Relaxed structures: amorphous Si68P23Ge9 oxide

A learned potential made each cell by melting and quenching, and DFT then relaxed it at 0 K.

A cell of the glass, with its volume free (Ge3O65P6Si22), relaxed in r2SCAN+rVV10:
96
Lattice="10.8847 0 0 0 10.8847 0 0 0 10.8847" pbc="T T T"
O 4.264 4.306 0.107
O 8.983 4.33 0.227
Si 8.467 0.828 0.411
O 8.165 7.949 0.422
O 9.698 1.831 0.497
Si 10.237 3.357 0.556
Si 2.236 0.718 0.653
O 5.335 7.329 0.674
O 1.465 10.207 0.838
O 10.607 7.667 0.911
Ge 1.358 8.472 1.021
O 2.837 7.512 1.12
P 9.191 8.003 1.453
Si 4.795 4.034 1.589
O 5.169 2.457 1.777
Si 4.273 7.761 1.823
O 7.894 0.545 1.885
O 0.145 3.464 1.95
O 6.169 4.822 2.047
O 2.016 1.576 2.053
O 9.404 9.367 2.243
O 4.542 9.317 2.29
O 3.615 4.364 2.636
O 8.777 7.075 2.64
O 1.234 8.555 2.819
Si 0.99 2.49 2.969
Si 8.291 10.29 3.004
O 8.673 4.575 3.143
Si 5.484 2.072 3.322
O 4.501 6.989 3.257
O 7.037 9.308 3.345
O 5.735 0.531 3.428
Si 7.056 4.477 3.359
O 0.117 6.113 3.396
Si 5.515 9.853 3.45
Si 9.43 5.938 3.594
O 6.781 2.936 3.794
O 10.838 1.631 3.891
Si 0.934 7.428 3.897
O 1.767 3.409 4.046
Si 3.335 3.767 4.177
O 4.253 2.442 4.287
O 8.864 0.056 4.36
O 2.222 6.763 4.536
O 6.692 5.53 4.578
Si 3.784 6.533 4.639
O 4.908 9.622 4.94
Si 10.028 0.93 5.107
O 3.938 4.994 5.074
O 0.19 8.251 5.101
O 9.116 6.164 5.168
O 2.531 9.482 5.561
Si 7.722 5.681 5.843
O 4.183 7.536 5.912
O 0.141 10.771 5.901
P 3.976 9.079 6.029
Si 0.927 9.365 5.986
O 9.284 1.954 6.161
O 7.851 4.171 6.407
O 2.885 2.938 6.474
O 7.332 6.755 6.98
Si 8.403 2.876 7.166
O 4.318 9.596 7.36
O 1.02 8.693 7.489
O 7.033 1.999 7.689
P 3.442 2.756 7.811
O 4.61 3.765 8.126
O 3.925 1.354 8.165
O 0.322 2.035 8.179
O 8.304 0.072 8.264
O 8.941 8.472 8.396
Si 7.851 7.267 8.452
O 8.916 3.435 8.606
P 7.09 0.906 8.77
O 2.267 10.399 8.78
O 5.895 0.041 8.938
P 1.192 9.352 8.888
O 2.428 3.211 8.98
O 10.777 10.181 9.04
O 8.663 6.029 9.09
Si 9.198 9.865 9.12
O 4.513 6.408 9.2
O 6.586 7.879 9.208
Ge 4.038 10.681 9.201
P 1.041 2.541 9.335
Ge 5.009 4.776 9.503
Si 8.309 4.562 9.64
O 6.704 4.452 9.728
O 1.343 8.288 9.935
O 4.3 9.054 9.9
Si 5.171 7.715 9.967
O 7.424 1.505 10.176
O 0.368 3.677 10.181
O 1.326 1.503 10.429
O 8.848 10.304 10.623
O 3.695 0.586 10.834

A cell of the glass, with its volume free (Ge2O68P8Si22), relaxed in r2SCAN+rVV10:
100
Lattice="11.2467 0 0 0 11.2467 0 0 0 11.2467" pbc="T T T"
O 1.816 10.461 0.187
O 3.035 1.533 0.477
O 5.723 1.358 0.594
O 9.965 6.831 0.613
Si 8.445 7.353 0.564
O 8.295 8.94 0.837
O 5.064 3.886 0.928
O 1.288 6.476 0.851
Si 2.802 0.114 1.177
O 8.467 0.38 1.316
O 4.04 10.307 1.289
Si 5.846 2.649 1.571
Si 11.123 6.256 1.57
O 7.585 6.464 1.613
O 5.333 7.826 1.613
O 7.503 2.731 1.66
O 9.867 2.374 1.9
O 10.927 4.723 1.891
O 11.069 9.312 1.86
Si 8.009 10.135 1.899
Si 5.041 9.364 2.144
P 8.524 1.673 2.225
O 6.421 10.179 2.175
Si 6.259 6.785 2.474
O 2.199 0.403 2.638
Si 10.74 3.436 2.803
O 5.604 5.425 3.015
O 11.183 7.066 3.008
P 0.307 8.598 3.039
O 5.365 2.757 3.131
O 1.873 8.606 3.121
O 0.878 2.728 3.236
O 8.703 9.829 3.321
O 11.013 0.439 3.518
Si 1.185 1.183 3.645
O 8.327 1.306 3.635
O 4.4 9.068 3.593
O 6.74 7.642 3.791
Si 5.739 4.106 3.983
O 9.897 3.942 4.096
Si 3.003 8.74 4.292
Ge 9.927 10.578 4.274
O 11.044 9.12 4.433
O 7.28 3.963 4.474
O 8.566 6.236 4.658
Si 8.687 4.603 4.905
O 1.818 1.142 5.14
P 7.438 7.247 5.132
O 2.954 7.33 5.104
O 2.732 9.97 5.234
O 4.807 4.378 5.275
O 9.619 0.075 5.791
O 6.392 6.334 5.858
O 7.905 8.394 5.887
Si 2.26 11.2 6.145
O 8.989 4.469 6.484
Si 5.309 5.302 6.542
Si 2.72 6.946 6.661
O 1.461 5.838 6.972
O 1.027 10.658 7.011
O 3.489 0.359 7.112
O 4.014 6.097 7.123
P 9.488 11.108 7.338
O 2.186 8.253 7.449
O 6.049 4.236 7.511
O 7.915 10.95 7.472
O 10.039 9.661 7.614
Ge 0.523 9.158 7.761
Si 9.108 5.099 7.944
O 8.589 6.651 8.028
O 11.07 7.456 7.978
O 9.996 0.97 8.127
O 5.464 10.115 8.053
P 0.557 6.149 8.188
O 10.72 5.075 8.339
Si 4.155 11.017 8.439
O 6.124 6.973 8.485
Si 6.991 10.251 8.585
P 7.471 7.335 8.902
O 7.738 8.851 8.915
Si 6.66 3.93 8.987
O 8.242 4.295 9.011
O 3.149 10.048 9.302
O 4.637 0.861 9.488
O 1.92 1.512 9.46
O 6.654 2.418 9.526
O 1.423 6.131 9.455
O 0.735 9.403 9.536
O 3.63 3.288 10.038
O 5.786 4.832 9.982
O 6.958 11.085 9.989
P 2.065 9.557 10.24
Si 6.017 1.138 10.256
O 7.864 6.938 10.355
P 2.312 2.44 10.531
O 2.584 8.177 10.7
Si 4.455 4.447 10.791
Si 2.221 6.576 10.828
O 3.589 5.796 10.994
O 1.433 3.426 11.198

A cell of the glass, with its volume free (Ge4O67P6Si22), relaxed in r2SCAN+rVV10:
99
Lattice="11.3039 0 0 0 11.3039 0 0 0 11.3039" pbc="T T T"
O 10.964 1.11 0.026
Si 9.519 4.567 0.137
Si 1.208 1.543 0.257
O 7.889 8.291 0.266
O 2.151 0.225 0.424
Si 9.262 7.499 0.412
O 8.919 5.959 0.71
O 2.077 8.843 0.713
O 7.22 10.723 0.745
Si 3.449 8.042 0.971
O 4.661 9.154 1.11
Si 6.7 0.886 1.177
O 10.283 3.821 1.283
O 10.329 8.191 1.404
O 1.251 2.564 1.491
O 5.255 0.491 1.817
O 3.286 4.766 1.997
O 7.841 1.519 2.133
O 9.86 10.732 2.063
Si 4.69 10.343 2.246
Si 0.059 3.243 2.357
O 3.526 7.263 2.397
Si 10.562 9.356 2.511
O 3.144 10.497 2.673
Ge 9.316 0.907 2.824
O 0.855 9.538 2.8
P 3.495 5.781 3.014
O 10.472 2.131 3.13
O 0.614 4.365 3.331
O 6.924 7.593 3.337
P 1.825 10.575 3.464
O 1.23 0.589 3.616
O 5.54 9.91 3.574
O 4.949 5.644 3.693
O 9.892 8.837 3.884
O 2.521 5.922 4.201
O 10.127 6.088 4.257
Si 6.196 6.45 4.33
Si 6.357 8.778 4.331
O 8.751 0.511 4.424
Ge 0.707 5.693 4.504
Si 10.312 7.589 4.827
O 2.264 9.917 4.815
O 8.645 3.192 4.989
O 7.389 5.575 4.95
O 0.592 7.476 5.13
O 5.62 7.678 5.31
O 7.497 9.532 5.277
Si 8.749 1.668 5.544
Si 8.142 4.469 5.864
O 0.7 4.888 6.078
O 9.297 7.962 6.147
Si 1.903 10.643 6.226
O 2.475 0.864 6.281
O 10.098 1.452 6.419
O 0.299 10.576 6.378
O 7.508 1.392 6.538
P 8.35 9.12 6.486
O 5.095 2.137 6.74
O 6.961 3.974 6.841
O 9.405 4.889 6.826
O 9.108 10.319 7.018
Si 10.437 0.06 7.146
Si 6.569 2.476 7.296
Si 10.96 4.875 7.268
Ge 3.587 1.633 7.389
O 2.612 9.77 7.365
O 7.398 8.586 7.562
O 2.928 3.159 7.882
O 5.046 9.318 8.094
O 11.054 6.287 8.228
O 0.172 3.739 8.317
O 3.079 6.935 8.531
Si 3.665 10.121 8.521
O 3.989 0.409 8.575
O 10.76 0.337 8.655
P 6.272 8.637 8.744
O 6.851 2.421 8.865
Ge 1.746 3.529 9.078
O 6.135 7.317 9.312
O 6.826 9.779 9.645
P 11.064 6.462 9.742
P 2.666 6.442 9.827
O 3.069 9.733 9.947
O 2.421 4.914 9.992
O 8.853 1.11 10.079
Si 10.32 0.068 10.218
O 1.735 2.243 10.192
Si 7.765 2.26 10.188
O 1.135 6.988 10.2
O 10.016 7.465 10.195
O 10.761 5.121 10.426
O 0.386 10.198 10.388
O 9.324 10.084 10.485
O 8.475 3.699 10.599
Si 7.836 9.781 10.939
Si 1.846 10.098 10.988
O 3.485 6.905 11.067
O 6.58 1.917 11.268
